Relaxed structures from a DFT study of V on Ir's site at the coherent twin boundary on (111) in Ir (Fm-3m)

They can include metastable forms and reference structures, such as a clean host or a free molecule. Learned potentials proposed many of the starting structures, and made any amorphous part.

A guest at one site (Ir191V), relaxed in r2SCAN:
192
Lattice="8.1569 -4.7094 0 0 9.4187 0 0 0 35.5277" pbc="T T T"
Ir 4.078 -2.355 -0.001
Ir 6.797 -2.355 -0.001
Ir 2.719 0.001 0
Ir 5.441 -0.002 0.004
Ir 1.36 2.354 0
Ir 4.078 2.354 0
Ir 6.797 2.355 -0.001
Ir 0 4.709 -0.001
Ir 2.719 4.712 0.004
Ir 5.438 4.709 -0.001
Ir 8.154 4.708 0.004
Ir 1.36 7.064 -0.001
Ir 5.438 -3.14 2.22
Ir 1.36 -0.783 2.22
Ir 4.077 -0.783 2.22
Ir 6.797 -0.784 2.222
Ir 0.002 1.57 2.22
Ir 2.719 1.57 2.227
Ir 5.436 1.57 2.22
Ir 1.361 3.923 2.22
Ir 4.077 3.923 2.22
Ir 6.798 3.925 2.222
Ir 0 6.279 2.22
Ir 2.719 6.278 2.222
Ir 6.8 -3.922 4.448
Ir 5.434 -1.569 4.448
Ir 8.146 -1.564 4.426
Ir 6.795 0.788 4.448
Ir 5.449 3.146 4.426
Ir 1.358 5.49 4.448
Ir 4.08 5.49 4.448
Ir 0.004 7.85 4.448
Ir 2.719 7.836 4.426
Ir 1.363 0.787 4.454
Ir 4.075 0.787 4.454
Ir 2.719 3.136 4.454
Ir 4.074 -2.351 6.655
Ir 6.802 -2.352 6.655
Ir 0.002 0.001 6.656
Ir 2.719 0.024 6.694
Ir 5.435 0.001 6.656
Ir 1.38 2.343 6.694
Ir 4.058 2.343 6.694
Ir 6.792 2.357 6.655
Ir 0.001 4.704 6.655
Ir 2.719 4.707 6.656
Ir 5.437 4.704 6.655
Ir 1.364 7.067 6.655
Ir 5.438 -3.14 8.878
Ir 1.368 -0.765 8.878
Ir 4.07 -0.765 8.878
Ir 6.796 -0.784 8.878
Ir 0.021 1.567 8.878
V 2.719 1.57 8.878
Ir 5.417 1.567 8.878
Ir 1.373 3.908 8.878
Ir 4.065 3.908 8.878
Ir 6.799 3.925 8.878
Ir 0 6.279 8.878
Ir 2.719 6.277 8.878
Ir 4.074 -2.351 11.102
Ir 6.802 -2.352 11.102
Ir 0.002 0.001 11.101
Ir 2.719 0.024 11.063
Ir 5.435 0.001 11.101
Ir 1.38 2.343 11.063
Ir 4.058 2.343 11.063
Ir 6.792 2.357 11.102
Ir 0.001 4.704 11.102
Ir 2.719 4.707 11.101
Ir 5.437 4.704 11.102
Ir 1.364 7.067 11.102
Ir 6.8 -3.922 13.309
Ir 5.434 -1.569 13.309
Ir 8.146 -1.564 13.331
Ir 1.363 0.787 13.303
Ir 4.075 0.787 13.303
Ir 6.795 0.788 13.309
Ir 2.719 3.136 13.303
Ir 5.449 3.146 13.331
Ir 1.358 5.49 13.309
Ir 4.08 5.49 13.309
Ir 0.004 7.85 13.309
Ir 2.719 7.836 13.331
Ir 5.438 -3.14 15.537
Ir 1.36 -0.783 15.537
Ir 4.077 -0.783 15.537
Ir 6.797 -0.784 15.535
Ir 0.002 1.57 15.537
Ir 2.719 1.57 15.53
Ir 5.436 1.57 15.537
Ir 1.361 3.923 15.537
Ir 4.077 3.923 15.537
Ir 6.798 3.925 15.535
Ir 0 6.279 15.537
Ir 2.719 6.278 15.535
Ir 4.078 -2.355 17.758
Ir 6.797 -2.355 17.758
Ir 2.719 0.001 17.757
Ir 5.441 -0.002 17.753
Ir 1.36 2.354 17.757
Ir 4.078 2.354 17.757
Ir 6.797 2.355 17.758
Ir 0 4.709 17.758
Ir 2.719 4.712 17.753
Ir 5.438 4.709 17.758
Ir 8.154 4.708 17.753
Ir 1.36 7.064 17.758
Ir 6.797 -3.924 19.977
Ir 2.719 -1.569 19.978
Ir 5.438 -1.57 19.977
Ir 1.36 0.785 19.978
Ir 4.078 0.785 19.978
Ir 6.797 0.785 19.977
Ir 0.001 3.139 19.978
Ir 2.719 3.139 19.978
Ir 5.437 3.139 19.978
Ir 1.36 5.494 19.977
Ir 4.078 5.494 19.977
Ir 0 7.849 19.977
Ir 5.438 -3.14 22.202
Ir 1.36 -0.785 22.202
Ir 4.078 -0.785 22.202
Ir 6.797 -0.785 22.201
Ir 0 1.57 22.202
Ir 2.719 1.57 22.206
Ir 5.438 1.57 22.202
Ir 1.359 3.924 22.202
Ir 4.079 3.924 22.202
Ir 6.798 3.925 22.201
Ir 0 6.279 22.202
Ir 2.719 6.279 22.201
Ir 4.078 -2.355 24.412
Ir 6.797 -2.355 24.412
Ir 0 0 24.412
Ir 2.719 0 24.412
Ir 5.438 0 24.412
Ir 1.359 2.355 24.412
Ir 4.079 2.355 24.412
Ir 6.797 2.355 24.412
Ir 0 4.709 24.412
Ir 2.719 4.71 24.412
Ir 5.438 4.709 24.412
Ir 1.359 7.064 24.412
Ir 6.797 -3.925 26.642
Ir 2.719 -1.57 26.642
Ir 5.438 -1.57 26.642
Ir 1.36 0.785 26.642
Ir 4.078 0.785 26.642
Ir 6.798 0.785 26.642
Ir 0 3.139 26.642
Ir 2.719 3.139 26.642
Ir 5.438 3.139 26.642
Ir 1.36 5.495 26.642
Ir 4.078 5.495 26.642
Ir -0.001 7.849 26.642
Ir 4.078 -2.355 28.873
Ir 6.797 -2.355 28.873
Ir 0 0 28.873
Ir 2.719 0 28.873
Ir 5.438 0 28.873
Ir 1.359 2.355 28.873
Ir 4.079 2.355 28.873
Ir 6.797 2.355 28.873
Ir 0 4.709 28.873
Ir 2.719 4.71 28.873
Ir 5.438 4.709 28.873
Ir 1.359 7.064 28.873
Ir 5.438 -3.14 31.083
Ir 1.36 -0.785 31.083
Ir 4.078 -0.785 31.083
Ir 6.797 -0.785 31.083
Ir 0 1.57 31.083
Ir 2.719 1.57 31.079
Ir 5.438 1.57 31.083
Ir 1.359 3.924 31.083
Ir 4.079 3.924 31.083
Ir 6.798 3.925 31.083
Ir 0 6.279 31.083
Ir 2.719 6.279 31.083
Ir 6.797 -3.924 33.307
Ir 2.719 -1.569 33.306
Ir 5.438 -1.57 33.307
Ir 1.36 0.785 33.307
Ir 4.078 0.785 33.307
Ir 6.797 0.785 33.307
Ir 0.001 3.139 33.306
Ir 2.719 3.139 33.307
Ir 5.437 3.139 33.306
Ir 1.36 5.494 33.307
Ir 4.078 5.494 33.307
Ir 0 7.849 33.307

A guest at one site (Ir191V), relaxed in r2SCAN:
192
Lattice="8.1569 -4.7094 0 0 9.4187 0 0 0 35.5277" pbc="T T T"
Ir 4.079 -2.355 0.003
Ir 6.798 -2.354 -0.002
Ir 0 0 0.005
Ir 2.719 -0.001 -0.002
Ir 5.438 0 0.001
Ir 1.359 2.355 -0.002
Ir 4.078 2.354 0.003
Ir 6.797 2.355 -0.002
Ir 0 4.71 0.003
Ir 2.719 4.709 0.001
Ir 5.438 4.709 -0.002
Ir 1.36 7.064 -0.002
Ir 5.431 -3.135 2.207
Ir 1.356 -0.783 2.225
Ir 4.075 -0.782 2.223
Ir 6.797 -0.789 2.223
Ir 0 1.566 2.225
Ir 2.726 1.574 2.207
Ir 5.442 1.572 2.223
Ir 1.36 3.92 2.223
Ir 4.082 3.927 2.223
Ir 6.801 3.926 2.225
Ir 0 6.271 2.207
Ir 2.715 6.281 2.223
Ir 2.718 -1.569 4.447
Ir 5.437 -1.572 4.447
Ir 4.077 0.787 4.447
Ir 6.8 0.785 4.447
Ir 0 3.138 4.447
Ir 2.72 3.137 4.447
Ir 5.439 3.14 4.447
Ir 1.357 5.494 4.447
Ir 4.08 5.497 4.447
Ir 6.813 -3.934 4.464
Ir 1.344 0.776 4.464
Ir 0 7.867 4.464
Ir 4.079 -2.355 6.65
Ir 4.078 2.354 6.65
Ir 0 4.71 6.65
Ir 6.818 -2.391 6.65
V 0 0 6.683
Ir 2.678 0 6.65
Ir 5.438 0 6.651
Ir 1.339 2.319 6.65
Ir 6.818 2.39 6.65
Ir 2.719 4.709 6.651
Ir 5.479 4.71 6.65
Ir 1.339 7.1 6.65
Ir 5.437 -3.139 8.875
Ir 1.357 -0.783 8.852
Ir 4.078 -0.786 8.873
Ir 6.799 -0.785 8.873
Ir 0 1.567 8.852
Ir 2.719 1.57 8.875
Ir 5.437 1.571 8.873
Ir 1.358 3.925 8.873
Ir 4.079 3.923 8.873
Ir 6.8 3.926 8.852
Ir 0 6.279 8.875
Ir 2.72 6.28 8.873
Ir 4.076 -2.353 11.106
Ir 6.794 -2.357 11.103
Ir 0 0 11.091
Ir 2.719 0.004 11.103
Ir 5.438 0 11.104
Ir 1.363 2.352 11.103
Ir 4.081 2.356 11.106
Ir 6.801 2.353 11.103
Ir 0 4.707 11.106
Ir 2.719 4.709 11.104
Ir 5.438 4.713 11.103
Ir 1.356 7.062 11.103
Ir 6.798 -3.925 13.31
Ir 2.717 -1.569 13.313
Ir 5.437 -1.57 13.314
Ir 1.359 0.784 13.31
Ir 4.079 0.786 13.314
Ir 6.798 0.784 13.314
Ir 0 3.137 13.313
Ir 2.72 3.14 13.314
Ir 5.44 3.141 13.313
Ir 1.359 5.493 13.314
Ir 4.078 5.495 13.314
Ir 0 7.85 13.31
Ir 5.438 -3.14 15.537
Ir 1.359 -0.785 15.537
Ir 4.079 -0.785 15.536
Ir 6.797 -0.784 15.536
Ir 0 1.57 15.537
Ir 2.719 1.57 15.537
Ir 5.437 1.569 15.536
Ir 1.359 3.925 15.536
Ir 4.078 3.924 15.536
Ir 6.798 3.925 15.537
Ir 0 6.279 15.537
Ir 2.72 6.279 15.536
Ir 4.079 -2.355 17.757
Ir 6.797 -2.355 17.758
Ir 0 0 17.758
Ir 2.719 0 17.758
Ir 5.438 0 17.758
Ir 1.359 2.354 17.758
Ir 4.078 2.354 17.757
Ir 6.798 2.355 17.758
Ir 0 4.71 17.757
Ir 2.719 4.709 17.758
Ir 5.438 4.709 17.758
Ir 1.359 7.064 17.758
Ir 6.798 -3.925 19.98
Ir 2.719 -1.57 19.978
Ir 5.438 -1.57 19.978
Ir 1.359 0.785 19.98
Ir 4.078 0.785 19.978
Ir 6.797 0.785 19.978
Ir 0 3.14 19.978
Ir 2.719 3.14 19.978
Ir 5.437 3.139 19.978
Ir 1.359 5.494 19.978
Ir 4.078 5.494 19.978
Ir 0 7.849 19.98
Ir 5.438 -3.139 22.203
Ir 1.359 -0.785 22.203
Ir 4.079 -0.785 22.203
Ir 6.797 -0.785 22.203
Ir 0 1.57 22.203
Ir 2.719 1.57 22.203
Ir 5.438 1.57 22.203
Ir 1.359 3.925 22.203
Ir 4.078 3.924 22.203
Ir 6.798 3.925 22.203
Ir 0 6.279 22.203
Ir 2.719 6.279 22.203
Ir 4.079 -2.355 24.413
Ir 6.797 -2.354 24.412
Ir 0 0 24.412
Ir 2.719 0 24.412
Ir 5.438 0 24.413
Ir 1.36 2.355 24.412
Ir 4.078 2.355 24.413
Ir 6.797 2.354 24.412
Ir 0 4.71 24.413
Ir 2.719 4.709 24.413
Ir 5.438 4.709 24.412
Ir 1.36 7.064 24.412
Ir 6.798 -3.925 26.642
Ir 2.719 -1.57 26.643
Ir 5.438 -1.57 26.643
Ir 1.359 0.785 26.642
Ir 4.078 0.785 26.643
Ir 6.797 0.785 26.643
Ir 0 3.14 26.643
Ir 2.719 3.139 26.643
Ir 5.438 3.14 26.643
Ir 1.359 5.495 26.643
Ir 4.079 5.494 26.643
Ir 0 7.85 26.642
Ir 4.078 -2.354 28.874
Ir 6.797 -2.354 28.873
Ir 0 0 28.872
Ir 2.719 0 28.873
Ir 5.438 0 28.873
Ir 1.36 2.355 28.873
Ir 4.079 2.355 28.874
Ir 6.797 2.354 28.873
Ir 0 4.709 28.874
Ir 2.719 4.709 28.873
Ir 5.437 4.709 28.873
Ir 1.36 7.064 28.873
Ir 5.438 -3.14 31.082
Ir 1.358 -0.784 31.081
Ir 4.078 -0.785 31.084
Ir 6.797 -0.785 31.084
Ir 0 1.568 31.081
Ir 2.718 1.569 31.082
Ir 5.438 1.57 31.084
Ir 1.359 3.924 31.084
Ir 4.078 3.924 31.084
Ir 6.799 3.925 31.081
Ir 0 6.28 31.082
Ir 2.719 6.279 31.084
Ir 6.798 -3.925 33.307
Ir 2.721 -1.571 33.309
Ir 5.437 -1.57 33.306
Ir 1.359 0.785 33.307
Ir 4.078 0.785 33.306
Ir 6.798 0.785 33.306
Ir 0 3.142 33.309
Ir 2.719 3.139 33.306
Ir 5.436 3.139 33.309
Ir 1.359 5.494 33.306
Ir 4.078 5.495 33.306
Ir 0 7.849 33.307

A guest at one site (Ir191V), relaxed in r2SCAN:
192
Lattice="8.1569 -4.7094 0 0 9.4187 0 0 0 35.5277" pbc="T T T"
Ir 4.075 -2.353 0.002
Ir 0.003 0.002 0.003
Ir 2.716 0.002 0.003
Ir 5.435 0.003 0.002
Ir 1.359 2.351 0.003
Ir 6.801 2.356 0.002
Ir -0.001 4.705 0.002
Ir 2.72 4.705 0.002
Ir 5.441 4.712 0.002
Ir 5.44 -3.137 2.221
Ir 1.359 -0.766 2.242
Ir 4.077 -0.784 2.223
Ir 6.796 -0.788 2.221
Ir 0.016 1.561 2.242
Ir 2.703 1.561 2.242
Ir 5.436 1.573 2.221
Ir 1.359 3.923 2.223
Ir 4.08 3.921 2.221
Ir 6.798 3.925 2.223
Ir 0.003 6.279 2.221
Ir 2.715 6.279 2.221
Ir 6.834 -3.924 4.44
Ir 5.438 -1.57 4.44
Ir 2.7 -1.538 4.44
V 1.359 0.785 4.441
Ir 4.042 0.786 4.44
Ir 6.797 0.785 4.44
Ir 0.018 3.107 4.44
Ir 2.701 3.107 4.44
Ir 5.438 3.14 4.44
Ir 1.359 5.494 4.44
Ir 4.078 5.494 4.44
Ir 0.019 7.88 4.44
Ir 4.079 -2.351 6.644
Ir 6.799 -2.356 6.642
Ir 0.021 0.012 6.621
Ir 2.698 0.012 6.621
Ir 5.435 -0.003 6.644
Ir 1.359 2.331 6.621
Ir 4.077 2.354 6.642
Ir 6.796 2.358 6.644
Ir 0.004 4.708 6.644
Ir 2.715 4.708 6.644
Ir 5.441 4.707 6.644
Ir 1.359 7.066 6.642
Ir 1.359 -0.784 8.871
Ir 4.084 -0.788 8.893
Ir 6.801 -0.786 8.873
Ir 0 1.57 8.871
Ir 2.719 1.57 8.871
Ir 5.436 1.567 8.873
Ir 8.156 1.573 8.873
Ir 1.359 3.931 8.893
Ir 4.075 3.924 8.873
Ir 6.792 3.921 8.893
Ir 2.72 6.282 8.873
Ir 5.44 6.277 8.873
Ir 4.08 -2.355 11.107
Ir 6.798 -2.355 11.106
Ir 0 0 11.102
Ir 2.719 0 11.102
Ir 5.439 -0.001 11.107
Ir 1.359 2.355 11.102
Ir 4.078 2.354 11.106
Ir 6.796 2.354 11.107
Ir 0 4.711 11.107
Ir 2.719 4.711 11.107
Ir 5.437 4.709 11.107
Ir 1.359 7.065 11.106
Ir 6.798 -3.924 13.315
Ir 2.718 -1.569 13.315
Ir 5.437 -1.57 13.316
Ir 1.359 0.785 13.313
Ir 4.077 0.785 13.315
Ir 6.797 0.785 13.311
Ir 0 3.139 13.315
Ir 2.719 3.139 13.315
Ir 5.438 3.14 13.316
Ir 1.359 5.494 13.316
Ir 4.078 5.494 13.311
Ir 0.001 7.85 13.315
Ir 5.438 -3.14 15.539
Ir 1.359 -0.785 15.539
Ir 4.079 -0.785 15.539
Ir 6.798 -0.785 15.539
Ir 0 1.57 15.539
Ir 2.719 1.57 15.539
Ir 5.437 1.57 15.539
Ir 1.359 3.925 15.539
Ir 4.078 3.924 15.539
Ir 6.797 3.924 15.539
Ir 0 6.28 15.539
Ir 2.719 6.28 15.539
Ir 4.078 -2.355 17.759
Ir 6.798 -2.355 17.76
Ir 0 0 17.759
Ir 2.719 0 17.759
Ir 5.438 0 17.759
Ir 1.359 2.355 17.759
Ir 4.078 2.354 17.76
Ir 6.797 2.355 17.759
Ir 0 4.709 17.759
Ir 2.719 4.709 17.759
Ir 5.438 4.709 17.759
Ir 1.359 7.064 17.76
Ir 6.797 -3.924 19.98
Ir 2.719 -1.57 19.98
Ir 5.438 -1.57 19.98
Ir 1.359 0.785 19.981
Ir 4.079 0.785 19.98
Ir 6.797 0.785 19.98
Ir 0 3.14 19.98
Ir 2.719 3.14 19.98
Ir 5.438 3.14 19.98
Ir 1.359 5.494 19.98
Ir 4.078 5.494 19.98
Ir 0 7.849 19.98
Ir 5.438 -3.14 22.204
Ir 1.359 -0.785 22.204
Ir 4.078 -0.785 22.204
Ir 6.797 -0.785 22.204
Ir 0 1.57 22.204
Ir 2.719 1.57 22.204
Ir 5.438 1.57 22.204
Ir 1.359 3.924 22.204
Ir 4.078 3.924 22.204
Ir 6.797 3.924 22.204
Ir 0 6.279 22.204
Ir 2.719 6.279 22.204
Ir 4.079 -2.355 24.414
Ir 6.797 -2.354 24.413
Ir 0 0 24.413
Ir 2.719 0 24.413
Ir 5.438 0 24.414
Ir 1.359 2.355 24.413
Ir 4.079 2.355 24.413
Ir 6.797 2.355 24.414
Ir 0 4.71 24.414
Ir 2.719 4.71 24.414
Ir 5.438 4.709 24.414
Ir 1.359 7.064 24.413
Ir 6.798 -3.924 26.643
Ir 2.718 -1.57 26.643
Ir 5.438 -1.57 26.645
Ir 1.359 0.785 26.642
Ir 4.078 0.785 26.643
Ir 6.797 0.785 26.643
Ir 0 3.139 26.643
Ir 2.719 3.139 26.643
Ir 5.438 3.14 26.645
Ir 1.359 5.494 26.645
Ir 4.078 5.494 26.643
Ir 0 7.849 26.643
Ir 4.078 -2.355 28.874
Ir 6.798 -2.355 28.873
Ir 0 0 28.873
Ir 2.719 0 28.873
Ir 5.438 0 28.874
Ir 1.359 2.354 28.873
Ir 4.078 2.354 28.873
Ir 6.797 2.355 28.874
Ir 0 4.709 28.874
Ir 2.719 4.709 28.874
Ir 5.438 4.709 28.874
Ir 1.359 7.065 28.873
Ir 5.438 -3.139 31.082
Ir 1.359 -0.784 31.083
Ir 4.08 -0.786 31.085
Ir 6.797 -0.785 31.082
Ir 0.001 1.569 31.083
Ir 2.718 1.569 31.083
Ir 5.438 1.57 31.082
Ir 1.359 3.927 31.085
Ir 4.079 3.924 31.082
Ir 6.796 3.923 31.085
Ir 0 6.279 31.082
Ir 2.719 6.279 31.082
Ir 6.798 -3.925 33.305
Ir 2.719 -1.57 33.305
Ir 5.438 -1.57 33.308
Ir 1.359 0.785 33.312
Ir 4.078 0.785 33.305
Ir 6.797 0.785 33.307
Ir 0 3.14 33.305
Ir 2.719 3.14 33.305
Ir 5.438 3.139 33.308
Ir 1.359 5.495 33.308
Ir 4.078 5.494 33.307
Ir 0 7.849 33.305
Ir 6.79 -2.35 35.513
Ir 4.086 2.359 35.513
Ir 1.359 7.055 35.513

A guest at one site (Ir191V), relaxed in r2SCAN:
192
Lattice="8.1569 -4.7094 0 0 9.4187 0 0 0 35.5277" pbc="T T T"
Ir 6.8 -2.352 0.002
Ir 0.001 0.001 0.002
Ir 2.719 0.019 0.023
Ir 5.437 0.001 0.002
Ir 8.155 -0.003 0.002
Ir 1.376 2.345 0.023
Ir 4.062 2.345 0.023
Ir 6.795 2.358 0.002
Ir 2.719 4.708 0.002
Ir 5.439 4.706 0.002
Ir 1.363 7.064 0.002
Ir 4.075 7.064 0.002
Ir 5.438 -3.14 2.217
Ir 1.378 -0.752 2.216
Ir 4.06 -0.752 2.216
Ir 6.797 -0.785 2.217
Ir 0.037 1.57 2.216
V 2.719 1.57 2.212
Ir 5.401 1.57 2.216
Ir 1.378 3.892 2.216
Ir 4.06 3.892 2.216
Ir 6.798 3.925 2.217
Ir 0 6.279 2.217
Ir 2.719 6.279 2.217
Ir 2.719 -1.569 4.434
Ir 5.439 -1.566 4.436
Ir 1.375 0.794 4.414
Ir 4.063 0.794 4.414
Ir 6.795 0.782 4.436
Ir 0.001 3.139 4.434
Ir 2.719 3.121 4.414
Ir 5.437 3.139 4.434
Ir 8.156 3.143 4.436
Ir 1.363 5.493 4.436
Ir 4.075 5.493 4.436
Ir 6.8 5.492 4.436
Ir 4.079 -2.35 6.643
Ir 6.801 -2.357 6.643
Ir 2.719 0.004 6.642
Ir 1.363 2.353 6.642
Ir 4.075 2.353 6.642
Ir 6.794 2.352 6.643
Ir 0.004 4.708 6.643
Ir 5.434 4.708 6.643
Ir 1.359 7.068 6.643
Ir 5.446 -0.004 6.66
Ir 2.719 4.718 6.66
Ir 8.149 4.705 6.66
Ir 5.438 -3.14 8.874
Ir 1.36 -0.785 8.878
Ir 4.078 -0.785 8.878
Ir 6.794 -0.783 8.874
Ir 0 1.57 8.878
Ir 2.719 1.57 8.871
Ir 5.438 1.57 8.878
Ir 1.359 3.924 8.878
Ir 4.079 3.924 8.878
Ir 6.8 3.926 8.874
Ir 0 6.279 8.874
Ir 2.719 6.276 8.874
Ir 6.797 -2.353 11.105
Ir 0 0 11.108
Ir 2.719 0 11.105
Ir 5.438 0 11.108
Ir 8.155 -0.001 11.105
Ir 1.36 2.355 11.105
Ir 4.078 2.355 11.105
Ir 6.797 2.356 11.105
Ir 2.719 4.709 11.108
Ir 5.439 4.709 11.105
Ir 1.361 7.063 11.105
Ir 4.077 7.063 11.105
Ir 6.797 -3.925 13.315
Ir 2.719 -1.57 13.315
Ir 5.438 -1.57 13.315
Ir 1.359 0.785 13.316
Ir 4.079 0.785 13.316
Ir 6.797 0.785 13.315
Ir 0 3.14 13.315
Ir 2.719 3.14 13.316
Ir 5.438 3.14 13.315
Ir 1.36 5.494 13.315
Ir 4.078 5.494 13.315
Ir 0 7.849 13.315
Ir 5.438 -3.14 15.539
Ir 1.36 -0.785 15.539
Ir 4.078 -0.785 15.539
Ir 6.798 -0.785 15.539
Ir 0 1.57 15.539
Ir 2.719 1.57 15.538
Ir 5.438 1.57 15.539
Ir 1.359 3.924 15.539
Ir 4.079 3.924 15.539
Ir 6.797 3.924 15.539
Ir 0 6.279 15.539
Ir 2.719 6.279 15.539
Ir 4.078 -2.355 17.76
Ir 6.798 -2.355 17.76
Ir 0 0 17.76
Ir 2.719 0 17.76
Ir 5.438 0 17.76
Ir 1.36 2.355 17.76
Ir 4.078 2.355 17.76
Ir 6.797 2.355 17.76
Ir 0 4.709 17.76
Ir 2.719 4.709 17.76
Ir 5.438 4.709 17.76
Ir 1.36 7.064 17.76
Ir 6.797 -3.925 19.981
Ir 2.719 -1.57 19.981
Ir 5.438 -1.57 19.981
Ir 1.359 0.785 19.981
Ir 4.079 0.785 19.981
Ir 6.797 0.785 19.981
Ir 0 3.14 19.981
Ir 2.719 3.14 19.981
Ir 5.438 3.14 19.981
Ir 1.36 5.494 19.981
Ir 4.078 5.494 19.981
Ir 0 7.849 19.981
Ir 5.438 -3.14 22.205
Ir 1.36 -0.785 22.204
Ir 4.078 -0.785 22.204
Ir 6.797 -0.785 22.205
Ir 0 1.57 22.204
Ir 2.719 1.57 22.204
Ir 5.438 1.57 22.204
Ir 1.359 3.924 22.204
Ir 4.079 3.924 22.204
Ir 6.798 3.925 22.205
Ir 0 6.279 22.205
Ir 2.719 6.279 22.205
Ir 4.078 -2.355 24.414
Ir 6.797 -2.355 24.414
Ir 0 0 24.415
Ir 2.719 0 24.413
Ir 5.438 0 24.415
Ir 1.359 2.355 24.413
Ir 4.079 2.355 24.413
Ir 6.797 2.355 24.414
Ir 0 4.709 24.414
Ir 2.719 4.71 24.415
Ir 5.438 4.709 24.414
Ir 1.359 7.064 24.414
Ir 6.798 -3.924 26.645
Ir 2.719 -1.568 26.643
Ir 5.438 -1.57 26.645
Ir 1.361 0.786 26.643
Ir 4.077 0.786 26.643
Ir 6.797 0.785 26.645
Ir 0.001 3.139 26.643
Ir 2.719 3.138 26.643
Ir 5.437 3.139 26.643
Ir 1.36 5.494 26.645
Ir 4.078 5.494 26.645
Ir 0 7.849 26.645
Ir 4.078 -2.355 28.873
Ir 6.797 -2.354 28.873
Ir 2.719 0.001 28.874
Ir 5.44 -0.001 28.876
Ir 1.36 2.354 28.874
Ir 4.078 2.354 28.874
Ir 6.797 2.355 28.873
Ir 0 4.709 28.873
Ir 2.719 4.712 28.876
Ir 5.438 4.709 28.873
Ir 8.155 4.708 28.876
Ir 1.36 7.064 28.873
Ir 5.438 -3.14 31.083
Ir 1.36 -0.784 31.081
Ir 4.078 -0.784 31.081
Ir 6.798 -0.785 31.085
Ir 0 1.57 31.081
Ir 2.719 1.57 31.088
Ir 5.438 1.57 31.081
Ir 1.36 3.924 31.081
Ir 4.078 3.924 31.081
Ir 6.797 3.924 31.085
Ir 0 6.279 31.083
Ir 2.719 6.28 31.085
Ir 6.801 -3.922 33.309
Ir 5.434 -1.568 33.309
Ir 8.149 -1.565 33.292
Ir 1.362 0.786 33.311
Ir 4.076 0.786 33.311
Ir 6.794 0.787 33.309
Ir 2.719 3.137 33.311
Ir 5.446 3.144 33.292
Ir 1.359 5.49 33.309
Ir 4.079 5.49 33.309
Ir 2.719 7.839 33.292
Ir 0.004 7.851 33.309
